Relaxed structures from a DFT study of the reaction OH* + EtSH → SEt* + H2O (surface group's replacement) on hydroxylated β-Ga2O3(010), with 5.8 terminal OH and 5.8 bridging OH per nm²

They can include metastable forms and reference structures, such as a clean host or a free molecule. Learned potentials proposed many of the starting structures, and made any amorphous part.

A slab (C2Ga48H36O87S), relaxed in r2SCAN+rVV10 with the first 64 atoms held:
174
Lattice="11.595 0 0 -2.9132 11.8541 0 0 0 27.5" pbc="T T F"
H 0.086 2.013 6
H 5.876 2.017 6.003
H 3.481 5.823 6.08
H 9.279 5.826 6.08
H 0.776 6.104 6.14
H 6.575 6.106 6.142
H 3.143 9.469 6.338
H 8.938 9.467 6.337
O 2.661 6.245 6.365
O 8.458 6.245 6.366
O -0.102 5.953 6.536
O 5.697 5.956 6.537
O 2.764 10.25 6.752
O 8.56 10.249 6.751
O -0.211 1.915 6.909
O 5.583 1.913 6.912
H -0.789 7.461 7.334
H 5.008 7.463 7.335
H 4.661 0.448 7.402
H 10.461 0.448 7.402
H -1.98 11.414 7.382
H 3.818 11.414 7.382
H 4.384 3.201 7.571
H 10.173 3.206 7.567
Ga 0.117 4.928 8.009
Ga 5.914 4.929 8.009
Ga 2.827 6.977 7.999
Ga 8.624 6.977 8
O 1.466 0.061 8.066
O 7.263 0.061 8.067
O -1.32 7.886 8.054
O 4.477 7.888 8.054
O 1.3 11.826 8.139
O 7.098 11.827 8.137
O 1.547 3.789 8.156
O 7.344 3.789 8.156
O 4.306 3.982 8.152
O 10.102 3.982 8.155
O 1.374 8.075 8.207
O 7.172 8.075 8.207
Ga 1.709 9.922 8.244
Ga 7.506 9.922 8.243
Ga 1.116 1.959 8.26
Ga 6.912 1.959 8.261
Ga 2.921 4.041 9.534
Ga 8.717 4.042 9.535
Ga 4.236 1.048 9.645
Ga 10.034 1.049 9.644
O 2.686 2.036 9.598
O 8.483 2.036 9.598
O 0.06 5.902 9.586
O 5.857 5.903 9.587
O 2.857 5.961 9.554
O 8.654 5.961 9.555
Ga -0.029 7.827 9.558
Ga 5.768 7.827 9.558
O 0.17 9.835 9.603
O 5.967 9.835 9.604
Ga -1.381 10.825 9.586
Ga 4.416 10.825 9.586
O 2.834 9.941 9.747
O 8.632 9.941 9.747
O 0.026 1.931 9.768
O 5.823 1.93 9.769
O 9.947 3.981 11.048
O -1.292 7.879 11.04
O 1.546 3.85 11.134
O 7.336 3.853 11.132
O 4.152 3.984 11.05
Ga -0.033 4.837 11.069
Ga 5.762 4.85 11.081
Ga 2.898 6.999 11.074
Ga 8.695 7.004 11.072
O 4.508 7.874 11.05
O 1.33 8.009 11.138
O 7.127 8.011 11.142
O 4.277 0.045 11.185
O 10.073 0.048 11.186
Ga 1.332 1.872 11.218
Ga 7.126 1.873 11.217
Ga 1.549 9.988 11.208
Ga 7.344 9.99 11.209
O -1.402 11.815 11.156
O 4.393 11.818 11.153
O 8.57 2.065 12.65
Ga 2.992 4.042 12.57
Ga 8.778 4.05 12.56
O 0.051 5.896 12.573
O 5.841 5.901 12.594
O 2.824 5.963 12.599
O 8.611 5.966 12.594
Ga -0.128 7.813 12.565
Ga 5.672 7.817 12.583
O 0.089 9.8 12.643
O 5.892 9.795 12.636
Ga 4.351 1.062 12.726
Ga 10.155 1.079 12.72
O 0.179 1.928 12.741
O 5.961 1.933 12.745
O 2.778 2.057 12.653
O 2.71 9.93 12.736
O 8.507 9.935 12.741
Ga -1.479 10.813 12.71
Ga 4.322 10.807 12.702
O 4.294 3.988 14.012
O 10.086 4.005 14.001
O -1.421 7.849 14.018
Ga 0.084 4.882 14.091
Ga 5.87 4.895 14.125
Ga 2.8 6.977 14.131
Ga 8.589 6.963 14.139
O 4.387 7.861 14.057
O 4.276 0.027 14.244
O 10.087 0.048 14.237
Ga 7.207 1.898 14.235
O 1.636 3.892 14.177
O 7.432 3.913 14.165
O 1.235 7.945 14.151
O 7.032 7.943 14.189
Ga 1.435 9.955 14.214
Ga 7.246 9.974 14.218
O 4.374 11.826 14.239
Ga 1.428 1.89 14.257
O -1.427 11.824 14.263
Ga 3.208 3.985 15.536
Ga 8.991 3.994 15.508
Ga -0.306 7.849 15.529
O 5.858 9.751 15.544
O 2.831 2.143 15.619
O 8.583 2.158 15.615
O 2.802 5.879 15.635
O 0.082 5.951 15.606
Ga 5.5 7.877 15.574
O 0.047 9.693 15.585
O 0.048 1.957 15.659
O 5.85 5.942 15.657
O 8.636 5.889 15.678
O 2.75 9.864 15.701
O 8.543 9.895 15.733
Ga 4.256 1.007 15.817
Ga 10.021 1.032 15.801
O 5.896 1.951 15.752
Ga -1.399 10.801 15.81
Ga 4.384 10.793 15.791
H -0.021 2.744 16.23
H 5.318 5.431 16.334
H -0.366 5.465 16.338
H 6.462 1.537 16.446
H 3.192 6.327 16.426
H 9.176 6.392 16.356
H 2.211 10.193 16.453
H 8.002 10.286 16.456
O 10.312 4.036 16.863
O 4.298 4.28 17.012
O -1.369 7.522 17.017
O 7.285 0.024 17.253
O 10.187 0.009 17.282
H 4.773 3.491 17.29
O 1.508 11.84 17.3
H -1.745 8.304 17.432
H 7.366 7.561 17.496
S 4.326 7.894 17.546
O -1.243 11.515 17.452
H 0.869 0.122 17.726
H 0.619 11.702 17.675
H 6.398 11.743 17.68
H 10.017 4 17.775
H 3.582 11.692 17.781
H 5.6 6.049 18.446
C 6.954 7.746 18.495
C 5.579 7.122 18.64
H 6.917 8.826 18.65
H 7.656 7.313 19.213
H 5.195 7.264 19.651

A slab (C2Ga48H36O87S), relaxed in r2SCAN+rVV10 with the first 64 atoms held:
174
Lattice="11.595 0 0 -2.9132 11.8541 0 0 0 27.5" pbc="T T F"
H 0.086 2.013 6
H 5.876 2.017 6.003
H 3.481 5.823 6.08
H 9.279 5.826 6.08
H 0.776 6.104 6.14
H 6.575 6.106 6.142
H 3.143 9.469 6.338
H 8.938 9.467 6.337
O 2.661 6.245 6.365
O 8.458 6.245 6.366
O -0.102 5.953 6.536
O 5.697 5.956 6.537
O 2.764 10.25 6.752
O 8.56 10.249 6.751
O -0.211 1.915 6.909
O 5.583 1.913 6.912
H -0.789 7.461 7.334
H 5.008 7.463 7.335
H 4.661 0.448 7.402
H 10.461 0.448 7.402
H -1.98 11.414 7.382
H 3.818 11.414 7.382
H 4.384 3.201 7.571
H 10.173 3.206 7.567
Ga 0.117 4.928 8.009
Ga 5.914 4.929 8.009
Ga 2.827 6.977 7.999
Ga 8.624 6.977 8
O 1.466 0.061 8.066
O 7.263 0.061 8.067
O -1.32 7.886 8.054
O 4.477 7.888 8.054
O 1.3 11.826 8.139
O 7.098 11.827 8.137
O 1.547 3.789 8.156
O 7.344 3.789 8.156
O 4.306 3.982 8.152
O 10.102 3.982 8.155
O 1.374 8.075 8.207
O 7.172 8.075 8.207
Ga 1.709 9.922 8.244
Ga 7.506 9.922 8.243
Ga 1.116 1.959 8.26
Ga 6.912 1.959 8.261
Ga 2.921 4.041 9.534
Ga 8.717 4.042 9.535
Ga 4.236 1.048 9.645
Ga 10.034 1.049 9.644
O 2.686 2.036 9.598
O 8.483 2.036 9.598
O 0.06 5.902 9.586
O 5.857 5.903 9.587
O 2.857 5.961 9.554
O 8.654 5.961 9.555
Ga -0.029 7.827 9.558
Ga 5.768 7.827 9.558
O 0.17 9.835 9.603
O 5.967 9.835 9.604
Ga -1.381 10.825 9.586
Ga 4.416 10.825 9.586
O 2.834 9.941 9.747
O 8.632 9.941 9.747
O 0.026 1.931 9.768
O 5.823 1.93 9.769
O 4.152 3.984 11.049
O 9.947 3.98 11.048
O -1.292 7.879 11.04
O 1.546 3.851 11.134
O 7.336 3.852 11.132
Ga -0.034 4.837 11.069
Ga 5.761 4.849 11.079
Ga 2.899 6.999 11.074
Ga 8.695 7.004 11.073
O 4.508 7.875 11.052
O 1.33 8.01 11.138
O 7.127 8.01 11.142
O 4.278 0.044 11.186
O 10.073 0.048 11.186
Ga 1.332 1.871 11.218
Ga 7.126 1.873 11.217
Ga 1.55 9.987 11.209
Ga 7.344 9.989 11.21
O -1.401 11.814 11.156
O 4.394 11.818 11.153
O 8.571 2.065 12.649
Ga 2.991 4.042 12.569
Ga 8.778 4.05 12.561
O 0.053 5.896 12.573
O 5.842 5.902 12.59
O 2.825 5.963 12.6
O 8.611 5.965 12.594
Ga -0.127 7.812 12.566
Ga 5.671 7.817 12.585
O 0.09 9.799 12.644
O 5.892 9.795 12.637
Ga 4.351 1.06 12.727
Ga 10.155 1.078 12.719
O 0.179 1.928 12.741
O 5.962 1.932 12.746
O 2.778 2.056 12.652
O 2.711 9.929 12.737
O 8.507 9.935 12.742
Ga -1.478 10.812 12.71
Ga 4.323 10.806 12.701
O 4.295 3.985 14.007
O 10.086 4.006 14.002
O -1.42 7.848 14.018
Ga 0.086 4.882 14.091
Ga 5.871 4.892 14.117
Ga 2.803 6.976 14.134
Ga 8.591 6.96 14.14
O 4.391 7.859 14.064
O 4.278 0.025 14.245
O 10.086 0.049 14.237
Ga 7.207 1.898 14.235
O 1.638 3.893 14.176
O 7.433 3.912 14.162
O 1.237 7.944 14.152
O 7.035 7.943 14.19
Ga 1.437 9.952 14.216
Ga 7.248 9.975 14.22
O 4.374 11.827 14.238
Ga 1.429 1.89 14.256
O -1.426 11.824 14.262
Ga 3.211 3.984 15.533
Ga 8.993 3.996 15.509
Ga -0.307 7.848 15.53
O 5.858 9.75 15.546
O 2.832 2.143 15.617
O 8.583 2.16 15.615
O 2.804 5.877 15.639
O 5.85 5.936 15.648
O 0.084 5.951 15.607
Ga 5.512 7.873 15.578
O 0.048 9.691 15.586
O 0.049 1.959 15.657
O 8.632 5.889 15.681
O 2.754 9.859 15.703
O 8.543 9.9 15.736
Ga 4.256 1.005 15.818
Ga 10.022 1.035 15.8
O 5.897 1.95 15.754
Ga -1.397 10.801 15.81
Ga 4.386 10.794 15.788
H -0.021 2.746 16.228
H 5.314 5.424 16.323
H -0.365 5.465 16.338
H 6.463 1.531 16.445
H 3.206 6.329 16.423
H 9.168 6.397 16.36
H 2.215 10.188 16.455
H 8.003 10.303 16.455
O 10.316 4.034 16.862
O 4.312 4.272 17.004
O -1.375 7.522 17.015
H 4.814 3.488 17.247
O 7.285 0.025 17.25
O 10.195 0.011 17.278
O 1.512 11.838 17.3
H -1.746 8.305 17.431
O -1.236 11.52 17.449
S 4.345 7.867 17.55
H 0.878 0.13 17.722
H 0.622 11.701 17.676
H 6.41 11.738 17.682
H 10.022 4.007 17.776
H 3.582 11.693 17.778
H 6.091 6.287 18.153
C 5.486 7.004 18.708
H 6.153 7.76 19.124
H 4.064 5.529 19.371
C 4.696 6.307 19.8
H 4.064 7.014 20.34
H 5.378 5.844 20.517

A slab (C2Ga48H36O87S), relaxed in r2SCAN+rVV10 with the first 64 atoms held:
174
Lattice="11.595 0 0 -2.9132 11.8541 0 0 0 27.5" pbc="T T F"
H 0.086 2.013 6
H 5.876 2.017 6.003
H 3.481 5.823 6.08
H 9.279 5.826 6.08
H 0.776 6.104 6.14
H 6.575 6.106 6.142
H 3.143 9.469 6.338
H 8.938 9.467 6.337
O 2.661 6.245 6.365
O 8.458 6.245 6.366
O -0.102 5.953 6.536
O 5.697 5.956 6.537
O 2.764 10.25 6.752
O 8.56 10.249 6.751
O -0.211 1.915 6.909
O 5.583 1.913 6.912
H -0.789 7.461 7.334
H 5.008 7.463 7.335
H 4.661 0.448 7.402
H 10.461 0.448 7.402
H -1.98 11.414 7.382
H 3.818 11.414 7.382
H 4.384 3.201 7.571
H 10.173 3.206 7.567
Ga 0.117 4.928 8.009
Ga 5.914 4.929 8.009
Ga 2.827 6.977 7.999
Ga 8.624 6.977 8
O 1.466 0.061 8.066
O 7.263 0.061 8.067
O -1.32 7.886 8.054
O 4.477 7.888 8.054
O 1.3 11.826 8.139
O 7.098 11.827 8.137
O 1.547 3.789 8.156
O 7.344 3.789 8.156
O 4.306 3.982 8.152
O 10.102 3.982 8.155
O 1.374 8.075 8.207
O 7.172 8.075 8.207
Ga 1.709 9.922 8.244
Ga 7.506 9.922 8.243
Ga 1.116 1.959 8.26
Ga 6.912 1.959 8.261
Ga 2.921 4.041 9.534
Ga 8.717 4.042 9.535
Ga 4.236 1.048 9.645
Ga 10.034 1.049 9.644
O 2.686 2.036 9.598
O 8.483 2.036 9.598
O 0.06 5.902 9.586
O 5.857 5.903 9.587
O 2.857 5.961 9.554
O 8.654 5.961 9.555
Ga -0.029 7.827 9.558
Ga 5.768 7.827 9.558
O 0.17 9.835 9.603
O 5.967 9.835 9.604
Ga -1.381 10.825 9.586
Ga 4.416 10.825 9.586
O 2.834 9.941 9.747
O 8.632 9.941 9.747
O 0.026 1.931 9.768
O 5.823 1.93 9.769
O 9.948 3.981 11.048
O -1.291 7.882 11.039
O 1.546 3.852 11.134
O 7.338 3.854 11.13
O 4.152 3.987 11.054
Ga -0.033 4.838 11.069
Ga 5.763 4.851 11.083
Ga 2.898 7 11.072
Ga 8.697 7.006 11.07
O 4.508 7.871 11.052
O 1.33 8.012 11.138
O 7.127 8.008 11.142
O 4.276 0.047 11.187
O 10.073 0.047 11.185
Ga 1.334 1.873 11.218
Ga 7.125 1.872 11.214
Ga 1.548 9.99 11.21
Ga 7.343 9.988 11.209
O -1.403 11.815 11.155
O 4.394 11.816 11.153
O 8.572 2.064 12.647
Ga 2.991 4.043 12.572
Ga 8.777 4.053 12.559
O 0.051 5.902 12.571
O 5.839 5.895 12.602
O 2.823 5.964 12.598
O 8.613 5.969 12.592
Ga -0.127 7.819 12.566
Ga 5.673 7.811 12.583
O 0.089 9.805 12.644
O 5.893 9.789 12.635
Ga 4.352 1.062 12.73
Ga 10.156 1.076 12.719
O 0.178 1.929 12.739
O 5.962 1.937 12.738
O 2.778 2.061 12.652
O 2.707 9.933 12.74
O 8.505 9.932 12.741
Ga -1.482 10.812 12.709
Ga 4.324 10.801 12.701
O 4.286 3.99 14.03
O 10.087 4.007 13.999
O -1.421 7.853 14.018
Ga 0.081 4.889 14.089
Ga 5.871 4.879 14.13
Ga 2.796 6.986 14.124
Ga 8.592 6.962 14.138
O 4.389 7.859 14.059
O 10.087 0.047 14.238
Ga 7.217 1.888 14.221
O 1.63 3.897 14.175
O 7.442 3.917 14.155
O 7.031 7.938 14.194
O 1.232 7.953 14.15
Ga 1.436 9.972 14.221
Ga 7.246 9.975 14.221
O 4.381 11.82 14.235
O 4.275 0.043 14.258
Ga 1.421 1.887 14.254
O -1.434 11.823 14.259
Ga 3.185 3.983 15.535
Ga 8.99 3.994 15.504
Ga -0.304 7.856 15.527
O 5.856 9.75 15.543
O 2.805 2.141 15.618
O 8.581 2.16 15.616
O 2.792 5.891 15.629
O 0.078 5.955 15.607
Ga 5.505 7.879 15.571
O 0.048 9.7 15.588
O 0.037 1.96 15.655
O 5.896 1.977 15.682
O 5.845 5.929 15.662
O 8.636 5.89 15.679
O 2.752 9.867 15.706
O 8.546 9.899 15.734
Ga 10.015 1.028 15.804
Ga 4.264 1.051 15.828
Ga -1.396 10.809 15.812
Ga 4.386 10.803 15.797
H -0.04 2.751 16.219
H -0.375 5.472 16.337
H 5.335 5.446 16.361
H 3.221 6.325 16.406
H 9.177 6.391 16.356
H 6.442 1.729 16.452
H 2.215 10.209 16.454
H 8.003 10.292 16.456
O 10.31 4.04 16.863
O 4.314 4.17 16.999
O -1.362 7.529 17.019
O 4.441 0.01 17.296
O 10.186 0.007 17.285
O 4.412 11.839 17.285
H -1.741 8.314 17.426
H 7.413 7.665 17.455
O -1.244 11.525 17.454
S 4.362 7.865 17.564
H 0.858 0.117 17.725
H 0.643 11.722 17.678
H 6.393 11.735 17.677
H 10.007 3.978 17.772
H 3.581 11.727 17.768
H 3.907 4.1 17.865
H 5.749 6.07 18.425
C 7.012 7.828 18.461
C 5.67 7.139 18.628
H 6.925 8.904 18.619
H 7.746 7.425 19.165
H 5.3 7.255 19.648

A slab (C2Ga48H36O87S), relaxed in r2SCAN+rVV10 with the first 64 atoms held:
174
Lattice="11.595 0 0 -2.9132 11.8541 0 0 0 27.5" pbc="T T F"
H 0.086 2.013 6
H 5.876 2.017 6.003
H 3.481 5.823 6.08
H 9.279 5.826 6.08
H 0.776 6.104 6.14
H 6.575 6.106 6.142
H 3.143 9.469 6.338
H 8.938 9.467 6.337
O 2.661 6.245 6.366
O 8.458 6.245 6.366
O -0.102 5.953 6.536
O 5.697 5.956 6.538
O 2.764 10.25 6.752
O 8.56 10.249 6.75
O -0.211 1.915 6.909
O 5.583 1.913 6.912
H -0.789 7.461 7.334
H 5.008 7.463 7.335
H 4.661 0.448 7.402
H 10.461 0.448 7.402
H -1.98 11.414 7.382
H 3.818 11.414 7.382
H 4.384 3.201 7.571
H 10.173 3.206 7.567
Ga 0.117 4.928 8.009
Ga 5.914 4.929 8.009
Ga 2.827 6.977 7.999
Ga 8.624 6.977 8
O 1.466 0.061 8.066
O 7.262 0.062 8.067
O -1.32 7.886 8.054
O 4.476 7.888 8.054
O 1.3 11.826 8.138
O 7.098 11.827 8.137
O 1.547 3.789 8.156
O 7.344 3.789 8.156
O 4.306 3.982 8.152
O 10.102 3.982 8.155
O 1.374 8.075 8.206
O 7.172 8.075 8.206
Ga 1.709 9.922 8.244
Ga 7.506 9.922 8.244
Ga 1.116 1.959 8.26
Ga 6.912 1.959 8.261
Ga 2.921 4.041 9.534
Ga 8.717 4.042 9.535
Ga 4.236 1.048 9.644
Ga 10.034 1.049 9.644
O 2.686 2.036 9.598
O 8.483 2.036 9.598
O 0.06 5.902 9.586
O 5.857 5.903 9.587
O 2.857 5.961 9.554
O 8.654 5.961 9.554
Ga -0.03 7.827 9.558
Ga 5.768 7.827 9.558
O 0.17 9.834 9.603
O 5.967 9.835 9.604
Ga -1.381 10.825 9.586
Ga 4.416 10.825 9.586
O 2.834 9.941 9.747
O 8.632 9.941 9.747
O 0.026 1.931 9.768
O 5.823 1.93 9.769
O 9.947 3.98 11.048
O -1.292 7.879 11.04
O 1.546 3.85 11.134
O 7.336 3.853 11.132
O 4.152 3.984 11.05
Ga -0.034 4.837 11.069
Ga 5.762 4.85 11.082
Ga 2.898 7 11.074
Ga 8.695 7.004 11.072
O 4.508 7.874 11.051
O 1.329 8.01 11.137
O 7.127 8.01 11.142
O 4.277 0.045 11.185
O 10.073 0.048 11.186
Ga 1.332 1.872 11.219
Ga 7.126 1.873 11.217
Ga 1.549 9.988 11.208
Ga 7.344 9.99 11.21
O -1.401 11.815 11.156
O 4.393 11.817 11.153
O 8.57 2.065 12.649
Ga 2.992 4.042 12.57
Ga 8.777 4.05 12.56
O 0.051 5.896 12.573
O 5.841 5.901 12.595
O 2.823 5.963 12.598
O 8.61 5.966 12.593
Ga -0.129 7.813 12.565
Ga 5.672 7.816 12.583
O 0.089 9.8 12.643
O 5.891 9.795 12.636
Ga 4.351 1.062 12.725
Ga 10.154 1.078 12.72
O 0.179 1.927 12.742
O 5.961 1.933 12.745
O 2.778 2.058 12.652
O 2.709 9.929 12.736
O 8.506 9.935 12.741
Ga -1.48 10.813 12.71
Ga 4.321 10.806 12.702
O 4.294 3.988 14.011
O 10.085 4.004 14.001
O -1.422 7.849 14.017
Ga 0.084 4.882 14.091
Ga 5.869 4.895 14.126
Ga 2.799 6.978 14.13
Ga 8.588 6.963 14.138
O 4.387 7.862 14.056
O 4.275 0.027 14.244
O 10.087 0.047 14.237
Ga 7.206 1.897 14.235
O 1.635 3.892 14.177
O 7.431 3.913 14.165
O 1.233 7.945 14.151
O 7.031 7.943 14.188
Ga 1.434 9.955 14.214
Ga 7.246 9.974 14.219
O 4.373 11.825 14.24
Ga 1.428 1.89 14.257
O -1.428 11.824 14.263
Ga 3.207 3.985 15.535
Ga 8.99 3.994 15.507
Ga -0.309 7.849 15.529
O 5.857 9.75 15.544
O 2.83 2.144 15.619
O 8.582 2.158 15.614
O 2.8 5.88 15.633
O 0.081 5.951 15.607
Ga 5.498 7.877 15.575
O 0.046 9.693 15.585
O 0.047 1.956 15.66
O 5.848 5.942 15.658
O 8.634 5.888 15.676
O 2.749 9.862 15.698
O 8.543 9.897 15.735
Ga 4.254 1.007 15.817
Ga 10.02 1.031 15.801
O 5.894 1.952 15.751
Ga -1.399 10.801 15.811
Ga 4.384 10.793 15.792
H -0.022 2.743 16.232
H 5.316 5.431 16.336
H -0.369 5.465 16.337
H 6.46 1.541 16.445
H 3.188 6.329 16.424
H 9.175 6.393 16.354
H 2.211 10.184 16.453
H 8.001 10.29 16.457
O 10.31 4.036 16.863
O 4.295 4.282 17.012
O -1.374 7.524 17.016
O 7.284 0.023 17.254
O 10.185 0.007 17.281
H 4.77 3.494 17.292
O 1.509 11.843 17.301
H -1.759 8.306 17.421
H 7.359 7.526 17.498
S 4.321 7.898 17.545
O -1.241 11.519 17.451
H 0.874 0.132 17.724
H 0.62 11.706 17.677
H 6.396 11.742 17.68
H 10.014 4.01 17.776
H 3.577 11.694 17.779
H 5.576 6.05 18.465
C 6.948 7.734 18.493
C 5.566 7.125 18.647
H 6.921 8.816 18.63
H 7.645 7.307 19.22
H 5.184 7.284 19.656

A slab (C2Ga48H36O87S), relaxed in r2SCAN+rVV10 with the first 64 atoms held:
174
Lattice="11.595 0 0 -2.9132 11.8541 0 0 0 27.5" pbc="T T F"
H 0.086 2.013 6
H 5.876 2.017 6.003
H 3.481 5.823 6.08
H 9.279 5.826 6.08
H 0.776 6.104 6.14
H 6.575 6.106 6.142
H 3.143 9.469 6.338
H 8.938 9.467 6.337
O 2.661 6.245 6.366
O 8.458 6.245 6.366
O -0.102 5.953 6.536
O 5.697 5.956 6.538
O 2.764 10.25 6.752
O 8.56 10.249 6.75
O -0.211 1.915 6.909
O 5.583 1.913 6.912
H -0.789 7.461 7.334
H 5.008 7.463 7.335
H 4.661 0.448 7.402
H 10.461 0.448 7.402
H -1.98 11.414 7.382
H 3.818 11.414 7.382
H 4.384 3.201 7.571
H 10.173 3.206 7.567
Ga 0.117 4.928 8.009
Ga 5.914 4.929 8.009
Ga 2.827 6.977 7.999
Ga 8.624 6.977 8
O 1.466 0.061 8.066
O 7.262 0.062 8.067
O -1.32 7.886 8.054
O 4.476 7.888 8.054
O 1.3 11.826 8.138
O 7.098 11.827 8.137
O 1.547 3.789 8.156
O 7.344 3.789 8.156
O 4.306 3.982 8.152
O 10.102 3.982 8.155
O 1.374 8.075 8.206
O 7.172 8.075 8.206
Ga 1.709 9.922 8.244
Ga 7.506 9.922 8.244
Ga 1.116 1.959 8.26
Ga 6.912 1.959 8.261
Ga 2.921 4.041 9.534
Ga 8.717 4.042 9.535
Ga 4.236 1.048 9.644
Ga 10.034 1.049 9.644
O 2.686 2.036 9.598
O 8.483 2.036 9.598
O 0.06 5.902 9.586
O 5.857 5.903 9.587
O 2.857 5.961 9.554
O 8.654 5.961 9.554
Ga -0.03 7.827 9.558
Ga 5.768 7.827 9.558
O 0.17 9.834 9.603
O 5.967 9.835 9.604
Ga -1.381 10.825 9.586
Ga 4.416 10.825 9.586
O 2.834 9.941 9.747
O 8.632 9.941 9.747
O 0.026 1.931 9.768
O 5.823 1.93 9.769
O 4.152 3.984 11.049
O 9.947 3.98 11.048
O -1.292 7.879 11.04
O 1.546 3.85 11.134
O 7.337 3.853 11.132
Ga -0.034 4.837 11.069
Ga 5.762 4.849 11.08
Ga 2.899 7 11.074
Ga 8.695 7.004 11.072
O 4.508 7.875 11.052
O 1.329 8.009 11.137
O 7.127 8.011 11.143
O 4.278 0.044 11.185
O 10.073 0.048 11.186
Ga 1.332 1.871 11.219
Ga 7.126 1.873 11.217
Ga 1.549 9.987 11.208
Ga 7.344 9.989 11.21
O -1.401 11.814 11.156
O 4.393 11.817 11.153
O 8.571 2.065 12.649
Ga 2.991 4.042 12.568
Ga 8.778 4.05 12.56
O 0.052 5.896 12.573
O 5.842 5.902 12.59
O 2.825 5.964 12.599
O 8.611 5.966 12.594
Ga -0.128 7.812 12.566
Ga 5.671 7.817 12.586
O 0.09 9.799 12.644
O 5.892 9.794 12.638
Ga 4.351 1.061 12.726
Ga 10.154 1.077 12.72
O 0.179 1.927 12.741
O 5.961 1.933 12.745
O 2.778 2.056 12.652
O 2.711 9.928 12.736
O 8.506 9.936 12.743
Ga -1.479 10.812 12.71
Ga 4.322 10.806 12.701
O 4.295 3.986 14.006
O 10.086 4.006 14.002
O -1.421 7.849 14.018
Ga 0.085 4.883 14.091
Ga 5.87 4.892 14.117
Ga 2.803 6.977 14.134
Ga 8.591 6.961 14.14
O 4.392 7.858 14.065
O 4.279 0.026 14.245
O 10.085 0.048 14.239
Ga 7.207 1.898 14.233
O 1.636 3.892 14.175
O 7.433 3.913 14.161
O 1.235 7.944 14.152
O 7.034 7.944 14.191
Ga 1.437 9.953 14.215
Ga 7.246 9.974 14.222
O 4.373 11.827 14.237
Ga 1.429 1.89 14.256
O -1.426 11.824 14.262
Ga 3.209 3.985 15.531
Ga 8.991 3.996 15.508
Ga -0.308 7.848 15.53
O 5.856 9.749 15.548
O 2.831 2.143 15.616
O 8.581 2.16 15.614
O 2.801 5.876 15.637
O 5.851 5.935 15.649
O 0.081 5.951 15.608
Ga 5.511 7.871 15.582
O 0.049 9.692 15.587
O 0.048 1.958 15.657
O 8.631 5.889 15.679
O 2.755 9.856 15.7
O 8.542 9.902 15.737
Ga 4.255 1.006 15.817
Ga 10.02 1.035 15.801
O 5.895 1.954 15.752
Ga -1.397 10.801 15.811
Ga 4.385 10.796 15.788
H -0.018 2.743 16.232
H 5.313 5.422 16.323
H -0.37 5.465 16.338
H 6.462 1.537 16.442
H 3.2 6.333 16.421
H 9.165 6.397 16.36
H 2.217 10.173 16.456
H 8.002 10.304 16.457
O 10.31 4.035 16.864
O 4.313 4.27 17.001
O -1.376 7.524 17.015
O 7.28 0.026 17.25
H 4.818 3.487 17.238
O 10.191 0.012 17.28
O 1.514 11.845 17.303
H -1.752 8.308 17.427
O -1.236 11.521 17.45
S 4.338 7.864 17.551
H 0.876 0.129 17.724
H 0.626 11.708 17.681
H 6.405 11.739 17.683
H 10.012 4.012 17.777
H 3.563 11.709 17.764
H 6.052 6.252 18.162
C 5.447 6.97 18.716
H 6.117 7.712 19.154
H 3.988 5.511 19.333
C 4.627 6.27 19.784
H 3.999 6.98 20.325
H 5.288 5.785 20.506
